Relaxed point defects in Zr2CuAs (P21/m)

Each is one defect in a periodic cell, named by the atoms that it adds and removes. Nearby atoms may have rearranged, and its site needn't be the most stable one. Unless it was free, the lattice is the bulk crystal's, which may come from another functional.

One Cu vacancy (As16Cu15Zr32), relaxed in r2SCAN:
63
Lattice="10.7353 0 -0.0142 8.0302 7.4817 -7.1925 -8.0302 7.4817 7.1925" pbc="T T T"
As 14.714 6.542 -5.691
As 9.35 6.562 -5.686
Cu 16.178 8.417 -5.127
Zr 7.988 4.679 -4.121
Zr 13.359 4.696 -4.106
Zr 7.996 8.417 -4.141
Zr 13.426 8.417 -4.097
Zr 10.795 6.556 -3.174
Zr 10.795 10.278 -3.174
Zr 5.407 6.541 -3.095
Zr 5.407 10.293 -3.095
Cu 2.606 2.809 -2.075
Cu 7.972 2.815 -2.084
Cu 2.626 6.541 -2.063
Cu 7.973 6.552 -2.097
Cu 2.626 10.293 -2.063
Cu 7.973 10.282 -2.097
As 9.445 4.697 -1.55
As 9.45 8.417 -1.583
As 9.445 12.137 -1.55
As 4.072 4.66 -1.483
As 4.082 8.417 -1.507
As 4.072 12.174 -1.483
Zr 1.292 0.935 -0.53
Zr 6.672 0.935 -0.53
Zr 1.303 4.682 -0.54
Zr 6.687 4.683 -0.534
Zr 1.313 8.417 -0.547
Zr 6.693 8.417 -0.537
Zr 1.303 12.152 -0.54
Zr 6.687 12.151 -0.534
Zr 9.425 2.826 0.51
Zr 4.054 6.544 0.537
Zr 9.415 6.554 0.501
Zr 4.054 10.29 0.537
Zr 9.415 10.28 0.501
Zr 9.425 14.008 0.51
Zr 4.032 2.796 0.597
Zr 4.032 14.038 0.597
As 1.32 2.79 1.507
As 6.684 2.81 1.501
As 6.66 6.547 1.513
As 1.288 6.555 1.505
As 1.288 10.279 1.505
As 6.66 10.287 1.513
Cu 2.745 4.695 2.065
Cu 8.129 4.69 2.067
Cu 2.757 8.417 2.074
Cu 8.125 8.417 2.069
Cu 2.745 12.139 2.065
Cu 8.129 12.144 2.067
Zr -0.042 4.674 3.072
Zr 5.329 4.656 3.086
Zr -0.043 8.417 3.088
Zr 5.325 8.417 3.094
Zr 2.739 6.548 4.101
Zr -2.635 6.554 4.116
Zr -2.635 10.28 4.116
Zr 2.739 10.286 4.101
Cu -5.424 6.543 5.118
Cu -0.058 6.537 5.108
As -3.988 8.417 5.731
As 1.397 8.417 5.673
